Relaxed crystal structures

Cs2HgMnF6 (Fm-3m), relaxed in r2SCAN+U:
{"group": "Fm-3m", "cell": {"a": 8.896}, "sites": [["Cs", "8c", 0.25, 0.25, 0.25], ["Mn", "4a", 0, 0, 0], ["Hg", "4b", 0.5, 0.5, 0.5], ["F", "24e", 0.2377, 0, 0]]}

Cs2AgMnF6 (I4/mmm), relaxed in r2SCAN+U:
{"group": "I4/mmm", "cell": {"a": 6.31, "c": 8.773}, "sites": [["Cs", "4d", 0, 0.5, 0.25], ["Mn", "2a", 0, 0, 0], ["Ag", "2b", 0, 0, 0.5], ["F", "8h", 0.2103, 0.2103, 0], ["F", "4e", 0, 0, 0.2437]]}

CsMnInF6 (F-43m), relaxed in r2SCAN+U:
{"group": "F-43m", "cell": {"a": 8.5}, "sites": [["Cs", "4c", 0.25, 0.25, 0.25], ["Mn", "4a", 0, 0, 0], ["In", "4b", 0.5, 0.5, 0.5], ["F", "24f", 0.2529, 0, 0]]}

PbMnF6 (R-3), relaxed in HSE06:
{"group": "R-3", "cell": {"a": 5.672, "c": 14.722}, "sites": [["Pb", "3a", 0, 0, 0], ["Mn", "3b", 0, 0, 0.5], ["F", "18f", 0.3029, 0.3931, 0.0959]]}
